Relaxed structures: R-3m TlSbTe2(0001) on I41/a CaZnF4(112)

6 cells of TlSbTe2(0001) on 2 of CaZnF4(112), with [1-100] along [1-10]; the film is strained by −1.1% and −3.8% in the plane and +3.5% along its normal. The learned potential PET-MAD placed the film on the substrate, for up to three pairs of terminations. DFT then relaxed up to 6 Å on each side of the interface, with the rest of the substrate held and the rest of the film rigid, and the same atoms of each slab alone.

The interface (24 Ca, 96 F, 18 Sb, 36 Te, 18 Tl and 24 Zn atoms), relaxed in r2SCAN+rVV10:
216
Lattice="0 7.4097 0 -13.1973 0 0 0 0 56" pbc="T T F"
F -8.842 2.463 6.556
F -2.244 2.463 6.556
F -8.806 5.483 7.009
F -2.207 5.483 7.009
F -12.595 4.019 7.315
F -5.997 4.019 7.315
F -12.656 7.206 7.328
F -6.058 7.206 7.328
Ca -7.103 1.92 7.733
Ca -0.504 1.92 7.733
Ca -10.186 3.796 7.673
Ca -3.587 3.796 7.673
Zn -7.075 5.577 7.745
Zn -0.477 5.577 7.745
F -11.32 1.848 8.03
F -4.721 1.848 8.03
Zn -10.657 0.089 8.22
Zn -4.059 0.089 8.22
F -8.764 0.435 8.574
F -2.166 0.435 8.574
F -10.899 5.695 8.725
F -4.3 5.695 8.725
F -8.281 3.531 8.977
F -1.682 3.531 8.977
F -6.97 5.888 9.684
F -0.371 5.888 9.684
F -6.72 1.526 9.991
F -0.121 1.526 9.991
F -10.787 3.479 10.167
F -4.189 3.479 10.167
F -10.711 0.287 10.43
F -4.112 0.287 10.43
Ca -8.297 0.019 10.815
Ca -1.698 0.019 10.815
Zn -11.686 1.948 10.874
Zn -5.087 1.948 10.874
Zn -8.403 3.728 10.876
Zn -1.804 3.728 10.876
Ca -11.634 5.532 10.884
Ca -5.036 5.532 10.884
F -9.288 5.397 11.245
F -2.69 5.397 11.245
F -13.183 3.922 11.617
F -6.584 3.922 11.617
F -8.918 2.055 11.683
F -2.32 2.055 11.683
F -12.927 7.131 12.026
F -6.329 7.131 12.026
F -11.531 2.131 12.777
F -4.933 2.131 12.777
F -11.28 5.279 13.147
F -4.681 5.279 13.147
F -8.87 7.186 13.144
F -2.271 7.186 13.144
F -8.557 3.929 13.604
F -1.958 3.929 13.604
Zn -12.839 0 13.934
Zn -6.24 0 13.934
Ca -9.54 1.852 13.934
Ca -2.941 1.852 13.934
Ca -12.839 3.705 13.934
Ca -6.24 3.705 13.934
Zn -9.54 5.557 13.934
Zn -2.941 5.557 13.934
F -7.223 1.629 14.265
F -0.624 1.629 14.265
F -11.098 0.278 14.722
F -4.5 0.278 14.722
F -6.91 5.781 14.725
F -0.311 5.781 14.725
F -10.847 3.426 15.092
F -4.248 3.426 15.092
F -9.451 5.835 15.843
F -2.853 5.835 15.843
F -9.2 1.574 16.213
F -2.601 1.574 16.213
F -6.79 3.481 16.209
F -0.191 3.481 16.209
F -13.076 0.224 16.67
F -6.477 0.224 16.67
Ca -10.759 0 17
Ca -4.16 0 17
Zn -7.46 1.852 17
Zn -0.861 1.852 17
Zn -10.759 3.705 17
Zn -4.16 3.705 17
Ca -7.46 5.557 17
Ca -0.861 5.557 17
F -11.741 5.333 17.331
F -5.143 5.333 17.331
F -11.429 2.076 17.791
F -4.83 2.076 17.791
F -9.018 3.983 17.788
F -2.42 3.983 17.788
F -8.767 7.131 18.158
F -2.168 7.131 18.158
F -7.371 2.131 18.909
F -0.773 2.131 18.909
F -7.119 5.288 19.287
F -0.538 5.323 19.271
F -11.322 7.178 19.281
F -4.729 7.206 19.27
F -10.983 3.933 19.735
F -4.406 3.917 19.69
Ca -2.093 3.748 20.039
Zn -11.979 5.542 20.04
Zn -5.357 5.556 20.038
Zn -2.055 7.396 20.049
Zn -8.684 0.019 20.062
Ca -11.973 1.852 20.066
Ca -5.374 1.854 20.084
Ca -8.668 3.712 20.099
F -9.666 1.646 20.339
F -2.983 1.636 20.44
F -2.828 5.827 20.838
F -6.966 0.305 20.877
F -0.333 0.253 20.865
F -9.358 5.827 20.917
F -0.102 3.446 21.157
F -6.684 3.392 21.254
F -11.969 5.691 21.97
F -5.399 5.754 21.95
F -2.809 3.611 22.214
F -4.865 1.416 22.275
F -11.623 1.509 22.328
F -9.194 3.492 22.382
F -2.32 0.115 22.895
F -8.952 0.334 22.938
Zn -3.073 1.873 22.922
Ca -6.582 0.045 23.122
Zn -13.128 3.798 23.051
Zn -6.557 3.855 23.136
Ca -13.189 7.366 23.105
Ca -9.952 5.627 23.18
Ca -3.432 5.578 23.181
Zn -10.008 1.971 23.297
F -0.971 2.172 23.493
F -1.023 5.305 23.573
F -7.646 5.405 23.583
F -11.368 3.779 23.845
F -6.941 2.141 23.953
F -4.844 4.008 23.962
F -4.8 6.927 24.34
F -11.362 6.965 24.268
Tl -4.221 1.811 25.532
Tl -8.896 2.163 25.794
Tl -12.763 2.058 25.913
Te -6.489 0.838 27.412
Te -8.61 4.633 27.517
Te -4.144 4.566 27.503
Te -1.927 0.724 27.637
Te -12.967 4.663 27.598
Te -10.753 0.668 27.823
Sb -6.346 3.346 29.113
Sb -2.021 3.339 29.181
Sb -10.792 3.354 29.256
Sb -4.177 7.022 29.454
Sb -13.029 7.09 29.555
Sb -8.573 7.093 29.62
Te -4.213 2.141 31.056
Te -8.531 2.187 31.133
Te -6.325 5.763 31.134
Te -2.064 5.795 31.13
Te -12.982 2.197 31.17
Te -10.741 5.8 31.19
Tl -10.772 0.94 33.393
Tl -6.373 0.94 33.393
Tl -1.974 0.94 33.393
Tl -12.971 4.645 33.393
Tl -8.572 4.645 33.393
Tl -4.173 4.645 33.393
Te -10.772 3.396 35.633
Te -6.373 3.396 35.633
Te -1.974 3.396 35.633
Te -12.972 7.101 35.633
Te -8.573 7.101 35.633
Te -4.174 7.101 35.633
Sb -12.973 2.175 37.406
Sb -8.574 2.175 37.406
Sb -4.175 2.175 37.406
Sb -10.773 5.88 37.406
Sb -6.374 5.88 37.406
Sb -1.975 5.88 37.406
Te -10.772 0.954 39.18
Te -6.373 0.954 39.18
Te -1.974 0.954 39.18
Te -12.972 4.659 39.18
Te -8.573 4.659 39.18
Te -4.174 4.659 39.18
Tl -10.772 3.41 41.418
Tl -6.373 3.41 41.418
Tl -1.974 3.41 41.418
Tl -12.971 7.115 41.418
Tl -8.572 7.115 41.418
Tl -4.173 7.115 41.418
Te -12.972 2.161 43.658
Te -8.573 2.161 43.658
Te -4.174 2.161 43.658
Te -10.772 5.866 43.658
Te -6.373 5.866 43.658
Te -1.974 5.866 43.658
Sb -12.97 4.611 45.299
Sb -8.571 4.611 45.299
Sb -4.172 4.611 45.299
Sb -10.769 0.928 45.604
Sb -6.369 0.928 45.604
Sb -1.97 0.928 45.604
Te -10.77 3.494 47.215
Te -6.371 3.494 47.215
Te -1.972 3.494 47.215
Te -12.972 7.125 47.28
Te -8.573 7.125 47.28
Te -4.174 7.125 47.28
Tl -12.963 2.264 49.211
Tl -8.564 2.264 49.211
Tl -4.165 2.264 49.211

The strained slab of R-3m TlSbTe2(0001) alone (18 Sb, 36 Te and 18 Tl atoms), relaxed in r2SCAN+rVV10:
72
Lattice="0 7.4097 0 -13.1973 0 0 0 0 38.4" pbc="T T F"
Tl -12.928 2.08 7.465
Tl -8.529 2.081 7.466
Tl -4.13 2.081 7.466
Te -10.73 0.794 9.411
Te -6.331 0.795 9.411
Te -1.932 0.794 9.411
Te -12.93 4.643 9.352
Te -8.531 4.644 9.352
Te -4.133 4.645 9.352
Sb -10.73 3.384 10.991
Sb -6.331 3.384 10.991
Sb -1.932 3.384 10.991
Sb -12.93 7.116 11.324
Sb -8.531 7.117 11.324
Sb -4.132 7.117 11.324
Te -12.931 2.211 12.92
Te -8.531 2.211 12.921
Te -4.133 2.212 12.92
Te -10.731 5.835 12.934
Te -6.332 5.836 12.934
Te -1.933 5.835 12.934
Tl -10.73 0.981 15.208
Tl -6.33 0.981 15.208
Tl -1.931 0.981 15.208
Tl -12.929 4.686 15.208
Tl -8.53 4.686 15.208
Tl -4.131 4.686 15.208
Te -10.73 3.437 17.448
Te -6.331 3.437 17.448
Te -1.932 3.437 17.448
Te -12.93 7.142 17.448
Te -8.531 7.142 17.448
Te -4.131 7.142 17.448
Sb -12.931 2.216 19.221
Sb -8.531 2.216 19.221
Sb -4.132 2.216 19.221
Sb -10.731 5.921 19.221
Sb -6.332 5.921 19.221
Sb -1.933 5.921 19.221
Te -10.73 0.995 20.995
Te -6.331 0.995 20.995
Te -1.932 0.995 20.995
Te -12.93 4.7 20.995
Te -8.531 4.7 20.995
Te -4.132 4.7 20.995
Tl -10.73 3.451 23.233
Tl -6.33 3.451 23.233
Tl -1.931 3.451 23.233
Tl -12.929 7.156 23.233
Tl -8.53 7.156 23.233
Tl -4.131 7.156 23.233
Te -12.93 2.202 25.473
Te -8.531 2.202 25.473
Te -4.131 2.202 25.473
Te -10.73 5.907 25.473
Te -6.331 5.907 25.473
Te -1.932 5.907 25.473
Sb -12.928 4.652 27.114
Sb -8.529 4.652 27.114
Sb -4.13 4.652 27.114
Sb -10.726 0.969 27.419
Sb -6.327 0.969 27.419
Sb -1.928 0.969 27.419
Te -10.728 3.535 29.03
Te -6.329 3.535 29.03
Te -1.93 3.535 29.03
Te -12.93 7.166 29.095
Te -8.531 7.166 29.095
Te -4.132 7.166 29.095
Tl -12.92 2.305 31.026
Tl -8.521 2.305 31.026
Tl -4.122 2.305 31.026
